Relaxed surfaces of Li2Al2ZnC5N10 (C2221)

Miller indices refer to the conventional cell with roughly a = 16.4 Å, b = 5.5 Å, c = 9.2 Å. A slab's termination, or an adsorbate's site, needn't be the most stable one. Unless it was free, the lattice is the bulk crystal's, which may come from another functional.

A (510) slab (16 Al, 40 C, 16 Li, 80 N and 8 Zn atoms), relaxed in r2SCAN:
160
Lattice="9.2216 0 0 0 15.7007 0 0 0 24.5998" pbc="T T F"
N 5.629 0.161 7.047
C 6.811 0.198 7.242
N 8.33 6.563 7.221
N 5.36 9.24 7.209
C 6.576 9.457 7.195
N 7.767 9.698 7.231
C 6.771 12.9 7.226
N 7.987 13.065 7.247
N 8.212 3.087 7.299
C 7.009 3.314 7.271
N 5.806 3.54 7.28
N 5.56 12.716 7.252
C 7.136 6.466 7.385
N 8.034 0.222 7.496
N 5.917 6.382 7.61
Li 4.823 1.793 8.005
Zn 8.937 8.303 7.977
Li 8.831 11.287 7.954
Li 9.136 4.828 8.076
Li 4.686 11.077 8.088
Zn 4.753 14.304 8.075
Al 8.957 14.344 8.222
Al 9.03 1.671 8.266
Al 4.878 4.849 8.257
Al 4.79 7.865 8.316
N 1.025 0.161 8.484
N 3.607 6.329 8.501
C 2.244 0.002 8.702
N 1.167 9.402 8.689
N 3.496 3.485 8.782
N 1.017 12.958 8.815
C 2.311 3.26 8.926
N 3.407 15.526 8.923
C 2.439 6.294 8.972
C 2.333 9.26 8.975
N 1.111 3.013 9.102
C 2.203 12.729 9.068
N 3.531 9.134 9.26
N 3.358 12.468 9.334
N 1.323 6.259 9.384
N 5.728 1.604 10.05
C 6.923 1.714 10.028
N 8.164 1.827 9.992
N 5.772 4.719 9.985
N 5.76 8.044 10.017
N 8.065 11.143 9.988
C 6.874 14.123 10.024
N 8.083 14.323 9.963
C 6.985 4.76 10.078
N 8.18 7.703 10.082
C 6.982 7.87 10.068
C 6.87 11.052 10.082
N 5.675 13.932 10.076
N 8.205 4.789 10.185
N 5.631 10.962 10.184
Li 0.045 9.54 10.754
Zn 0.022 12.635 10.784
Li 4.557 15.654 10.824
Al 0.043 3.186 10.915
Al 4.612 9.407 10.934
Al 4.569 12.496 10.879
Li 9.187 0.042 11.02
Zn 4.645 3.079 10.98
Al 0.092 6.303 10.961
Li 4.705 6.218 11.21
N 1.123 1.742 11.711
C 2.298 4.633 11.726
N 1.063 4.699 11.675
N 3.563 10.906 11.703
N 1.202 14.149 11.656
N 3.498 4.571 11.773
N 3.559 7.939 11.817
C 2.341 10.947 11.842
C 2.391 14.027 11.803
C 2.33 1.617 11.851
N 1.131 7.689 11.929
C 2.349 7.819 11.86
N 3.616 13.895 11.947
N 3.534 1.488 12
N 1.137 11.01 11.967
N 8.145 3.155 12.6
N 5.747 9.334 12.633
C 6.941 3.026 12.749
N 8.227 6.449 12.653
C 6.96 12.525 12.74
N 5.741 12.655 12.671
N 8.109 0.072 12.827
C 7.001 6.317 12.797
C 6.952 9.397 12.758
N 8.17 12.404 12.783
C 6.909 0.011 12.874
N 5.734 2.901 12.889
N 5.813 6.195 12.944
N 8.174 9.438 12.896
N 5.673 15.645 12.924
Li 0.094 14.126 13.39
Zn 0.035 1.564 13.62
Li 4.576 4.602 13.58
Al 4.703 14.04 13.639
Al 4.654 1.457 13.685
Al 9.18 7.848 13.721
Al 0.001 10.937 13.665
Li 9.168 4.69 13.776
Zn 4.633 7.709 13.816
Li 4.656 10.804 13.846
N 1.021 9.382 14.415
N 3.594 15.555 14.415
N 1.117 3.039 14.55
N 1.064 6.412 14.524
C 2.259 9.292 14.518
C 2.372 12.474 14.531
N 3.569 12.64 14.517
C 2.374 15.583 14.522
N 3.553 2.816 14.607
C 2.313 2.929 14.571
N 3.472 6.021 14.636
C 2.263 6.221 14.576
N 3.454 9.201 14.612
N 1.15 12.3 14.583
N 1.161 15.625 14.614
N 5.934 14.085 15.215
N 7.968 7.876 15.266
N 8.142 11.21 15.34
N 5.722 1.63 15.497
C 6.813 7.615 15.531
C 6.943 11.084 15.625
C 7.05 14.05 15.628
C 6.921 1.384 15.674
N 8.018 4.818 15.676
N 8.107 1.159 15.818
N 5.628 7.386 15.785
C 6.854 4.641 15.898
N 5.778 10.942 15.911
N 5.636 4.482 16.116
N 8.218 14.015 16.099
Al 4.42 2.972 16.334
Al 0.179 12.479 16.284
Al 0.267 15.495 16.342
Al 4.346 6 16.378
Zn 0.143 6.04 16.524
Li 0.075 9.267 16.512
Li 4.526 15.516 16.524
Li 0.213 2.85 16.594
Li 4.22 9.057 16.646
Zn 4.326 12.041 16.623
N 1.306 13.962 16.989
N 3.423 4.421 17.103
C 2.525 13.878 17.215
N 1.195 1.104 17.32
C 2.398 1.329 17.328
N 3.601 1.556 17.3
N 0.949 7.628 17.348
C 2.2 4.446 17.357
N 3.376 7.279 17.353
C 2.16 7.444 17.374
N 3.156 10.646 17.369
C 1.966 10.887 17.405
N 0.749 11.104 17.391
N 3.719 13.781 17.379
N 1.018 4.482 17.553

A (100) slab (8 Al, 20 C, 8 Li, 40 N and 4 Zn atoms), relaxed in r2SCAN with the first 32 atoms held:
80
Lattice="5.4001 0 0 0 9.2216 0 0 0 28.8275" pbc="T T F"
N 0.804 1.1 11.782
N 4.596 8.121 11.782
Li 2.7 0 11.961
C 0.803 2.305 11.976
Li 2.7 4.611 11.991
C 4.597 6.916 11.976
N 0.804 3.511 12.17
N 4.596 5.711 12.17
Zn 0 0 13.512
N 3.647 1.148 13.502
N 1.753 8.073 13.502
C 3.669 2.343 13.639
Al 0 4.611 13.616
C 1.732 6.879 13.639
N 3.7 3.577 13.782
N 1.7 5.644 13.782
Li 2.7 0 15.046
N 1.004 3.537 15.051
N 4.396 5.684 15.051
C 0.886 2.322 15.199
Al 2.7 4.611 15.162
C 4.514 6.9 15.199
N 0.766 1.12 15.318
N 4.634 8.101 15.318
N 3.466 3.491 16.65
N 1.934 5.731 16.65
Al 0 0 16.806
C 3.586 2.289 16.768
C 1.814 6.933 16.768
N 3.704 1.073 16.917
Li 0 4.611 16.922
N 1.696 8.148 16.917
N 4.24 3.417 6.712
N 1.16 5.805 6.712
C 3.904 2.279 7.02
C 1.496 6.942 7.02
Li 0 0 7.289
N 3.588 1.133 7.289
N 1.813 8.089 7.289
Al 0 4.611 7.408
Al 2.7 0 8.58
C 0.98 2.326 8.739
N 0.962 3.543 8.666
N 4.438 5.678 8.666
C 4.42 6.895 8.739
N 1.009 1.11 8.851
N 4.391 8.111 8.851
Li 2.7 4.611 9.073
N 3.712 1.006 10.136
N 1.688 8.216 10.136
Al 0 0 10.321
C 3.703 2.234 10.291
C 1.697 6.988 10.291
N 3.691 3.432 10.447
N 1.709 5.79 10.447
Zn 0 4.611 10.516
N 1.028 1.046 18.168
N 4.373 8.176 18.168
C 1.002 2.269 18.34
C 4.399 6.952 18.34
Al 2.7 0 18.368
Zn 2.7 4.611 18.381
N 0.987 3.466 18.498
N 4.413 5.755 18.498
N 3.547 1.116 19.799
N 1.854 8.106 19.799
Li 0 4.611 19.923
C 3.592 2.313 19.998
C 1.808 6.908 19.998
N 3.654 3.526 20.182
N 1.746 5.696 20.182
Li 0 0 20.599
Al 2.7 4.611 21.418
Zn 2.7 0 21.521
N 1.199 1.109 21.849
N 4.201 8.112 21.849
C 1.38 2.308 22.033
C 4.02 6.914 22.033
N 1.513 3.508 22.206
N 3.887 5.714 22.206

A (010) slab (16 Al, 40 C, 16 Li, 80 N and 8 Zn atoms), relaxed in r2SCAN with the first 60 atoms held:
160
Lattice="9.2216 0 0 0 16.0317 0 0 0 24.1679" pbc="T T F"
N 3.511 7.822 9.93
C 2.305 8.016 9.931
N 1.1 8.209 9.93
N 1.12 4.674 9.968
N 3.491 11.358 9.968
Li 0 0.015 10.734
Li 4.611 3.07 10.734
Al 0 3.186 10.734
Al 4.611 6.376 10.734
Zn 0 6.479 10.734
Zn 4.611 9.552 10.734
Al 0 9.656 10.734
Al 4.611 12.846 10.734
Li 0 12.962 10.734
Li 4.611 16.017 10.734
N 8.101 4.674 11.5
N 5.711 7.822 11.538
C 6.916 8.016 11.537
N 8.121 8.209 11.538
N 5.731 11.358 11.5
C 6.9 4.792 11.62
C 6.933 11.239 11.62
N 5.759 1.526 11.681
C 6.953 1.663 11.702
N 8.188 1.806 11.734
N 5.684 4.941 11.738
N 8.148 11.091 11.738
N 5.644 14.226 11.734
C 6.879 14.369 11.702
N 8.073 14.505 11.681
N 1.073 3.075 12.43
N 3.577 6.21 12.434
N 1.034 9.822 12.434
N 3.537 12.956 12.43
C 2.289 3.223 12.548
C 2.343 6.353 12.466
N 1.148 6.489 12.487
N 3.462 9.542 12.487
C 2.268 9.678 12.466
C 2.322 12.808 12.548
C 2.305 0 12.631
N 1.1 0.194 12.63
N 3.511 15.838 12.63
N 3.491 3.342 12.668
N 1.12 12.69 12.668
Zn 4.611 1.536 13.434
Al 0 1.64 13.434
Al 4.611 4.83 13.434
Li 0 4.946 13.434
Li 0 8.031 13.434
Li 4.611 8.001 13.434
Li 4.611 11.086 13.434
Al 0 11.202 13.434
Al 4.611 14.391 13.434
Zn 0 14.495 13.434
C 6.916 0 14.237
N 8.121 0.194 14.238
N 5.731 3.342 14.2
N 8.101 12.69 14.2
N 5.711 15.838 14.238
N 3.892 6.175 7.05
N 0.719 9.856 7.05
N 0.938 2.943 7.092
C 2.644 6.292 7.054
N 1.451 6.428 7.121
N 3.16 9.603 7.121
C 1.967 9.74 7.054
N 3.673 13.089 7.092
C 2.305 0 7.164
N 1.086 0.092 7.2
C 2.136 3.15 7.193
C 2.475 12.882 7.193
N 3.524 15.94 7.2
N 3.348 3.32 7.342
N 1.263 12.712 7.342
Li 0.299 7.928 7.816
Li 4.311 8.103 7.816
Li 0.274 5.099 7.894
Li 4.337 10.933 7.894
Zn 4.37 1.659 8.009
Zn 0.241 14.373 8.009
Al 0.152 1.583 8.122
Al 4.491 4.802 8.109
Al 0.12 11.23 8.109
Al 4.459 14.449 8.122
N 5.737 3.256 8.397
N 8.095 12.776 8.397
C 6.916 0 8.51
N 8.12 0.183 8.512
N 5.713 15.849 8.512
C 6.919 3.131 8.712
C 6.913 12.901 8.712
N 8.14 6.471 8.901
N 5.693 9.561 8.901
N 8.091 2.962 9.008
C 6.95 6.261 8.992
C 6.882 9.77 8.992
N 5.742 13.07 9.008
N 5.737 6.032 9.11
N 8.095 10 9.11
N 1.032 1.741 9.815
N 3.547 4.886 9.814
N 1.063 11.146 9.814
N 3.579 14.29 9.815
N 3.462 1.496 9.882
C 2.271 1.617 9.858
C 2.322 4.768 9.882
C 2.289 11.263 9.882
C 2.34 14.415 9.858
N 1.149 14.536 9.882
C 6.933 3.248 14.286
C 6.881 6.399 14.31
N 8.073 6.52 14.286
N 5.76 9.512 14.286
C 6.951 9.633 14.31
C 6.899 12.784 14.286
N 8.158 3.13 14.354
N 5.643 6.274 14.353
N 8.19 9.757 14.353
N 5.674 12.902 14.354
N 1.126 1.984 15.057
N 3.484 14.048 15.057
C 2.339 1.754 15.175
N 3.48 5.054 15.16
N 1.131 10.977 15.16
C 2.271 14.277 15.175
N 3.529 1.545 15.267
N 1.082 14.487 15.267
C 2.308 4.885 15.456
C 2.303 11.147 15.456
N 3.509 7.833 15.656
C 2.305 8.016 15.658
N 1.102 8.199 15.656
N 1.127 4.76 15.771
N 3.484 11.272 15.771
Al 4.763 6.433 16.046
Al 9.07 9.599 16.046
Al 9.102 3.214 16.059
Al 4.731 12.818 16.059
Zn 8.981 6.357 16.159
Zn 4.852 9.675 16.159
Li 4.885 2.917 16.274
Li 8.948 13.115 16.274
Li 4.91 0.087 16.352
Li 8.922 15.944 16.352
N 7.958 4.696 16.826
N 5.874 11.336 16.826
N 6.062 1.588 17.047
C 6.747 4.866 16.975
N 5.697 7.924 16.968
C 6.916 8.016 17.004
N 8.135 8.107 16.968
C 7.086 11.166 16.975
N 7.771 14.444 17.047
C 7.255 1.724 17.114
N 8.502 1.84 17.118
N 5.549 5.073 17.076
N 8.284 10.959 17.076
N 5.33 14.191 17.118
C 6.578 14.308 17.114

A (310) slab (12 Al, 30 C, 12 Li, 60 N and 6 Zn atoms), relaxed in r2SCAN with the first 47 atoms held:
120
Lattice="9.2216 0 0 0 11.3959 0 0 0 25.973" pbc="T T F"
N 8.188 9.538 10.828
C 6.953 9.415 10.908
N 3.537 2.762 10.989
N 5.759 9.304 10.99
C 2.322 2.741 11.177
N 1.12 2.743 11.346
Li 4.611 7.547 11.419
Li 0 7.568 11.398
N 5.731 0.976 11.471
C 6.933 0.978 11.64
N 8.148 0.957 11.828
N 1.148 5.811 11.827
C 2.343 5.7 11.909
N 3.577 5.577 11.989
Al 0 10.63 12.142
Zn 4.611 10.557 12.216
N 8.101 3.832 12.424
C 6.9 4.001 12.424
N 5.684 4.189 12.401
N 1.1 9.041 12.605
C 2.305 8.906 12.743
Al 0 2.241 12.943
N 3.511 8.769 12.88
Li 4.611 2.159 13.025
N 1.034 0.56 13.22
N 8.073 7.157 13.16
C 2.268 0.481 13.344
C 6.879 7.076 13.272
N 5.644 6.998 13.395
N 3.462 0.4 13.456
Li 0 5.398 13.591
Al 4.611 5.316 13.673
N 8.121 10.184 13.736
C 6.916 10.048 13.873
N 5.711 9.912 14.011
N 1.073 3.369 14.214
C 2.289 3.557 14.192
N 3.491 3.725 14.192
Zn 0 8.396 14.4
Al 4.611 8.323 14.474
N 8.188 1.981 14.627
C 6.953 1.858 14.707
N 5.759 1.747 14.788
N 3.537 6.6 14.788
C 2.322 6.579 14.976
N 1.12 6.582 15.145
Li 4.611 11.386 15.218
N 5.997 5.098 7.131
C 7.165 5.443 7.088
N 8.357 5.761 7.082
Li 0.209 4.006 7.562
Li 4.835 3.548 7.711
N 1.399 2.472 7.751
N 5.495 8.213 7.804
C 2.55 2.185 7.973
C 6.688 8.354 7.954
N 7.906 8.468 8.145
N 3.742 1.921 8.181
Zn 4.955 6.39 8.252
Al 9.054 6.876 8.41
N 8.3 11.309 8.405
C 7.086 0.076 8.586
N 5.901 0.219 8.776
Li 0.061 1.59 8.838
N 1.231 5.445 8.81
C 2.423 5.25 8.896
N 1.021 8.303 8.917
N 3.632 5.032 9.004
Li 4.713 9.685 9.13
Al 9.033 9.764 9.124
N 8.158 3.356 9.235
C 6.974 3.253 9.442
C 2.196 8.192 9.399
Al 4.684 1.378 9.698
N 5.756 3.143 9.652
N 3.283 8.085 9.854
N 8.195 6.331 10.072
C 6.983 6.178 10.183
N 5.783 6.029 10.301
N 1.108 10.831 10.408
C 2.313 11.066 10.361
N 3.518 11.265 10.367
Zn 0.113 4.47 10.476
Al 4.628 4.427 10.634
Li 0.077 0.02 14.952
N 5.764 4.818 15.325
C 6.944 4.774 15.579
C 2.265 9.528 15.723
N 1.066 9.587 15.698
Zn 4.56 3.103 15.836
N 3.509 9.468 15.77
N 8.144 4.704 15.874
Al 0.014 3.037 15.987
N 5.592 7.923 16.343
N 1.241 1.428 16.355
C 6.794 7.645 16.446
C 2.437 1.342 16.536
N 7.976 7.4 16.539
N 3.654 1.28 16.702
Al 0.165 6.004 16.693
Li 4.367 6.111 16.817
N 1.101 4.331 17.04
N 3.543 4.227 17.245
C 2.344 4.278 17.164
N 5.744 10.522 17.243
C 6.991 10.542 17.327
Li 0.044 8.831 17.389
Al 4.379 9.115 17.416
N 8.177 10.574 17.429
N 8.22 2.284 17.608
Al 4.769 0.538 17.987
Zn 0.144 0.688 17.994
C 7.077 2.066 18.014
N 1.057 7.094 17.989
C 2.244 7.378 18.06
N 3.436 7.661 18.108
N 5.97 1.819 18.453
N 3.691 10.574 18.693
C 2.496 10.894 18.954
N 1.387 11.25 19.2
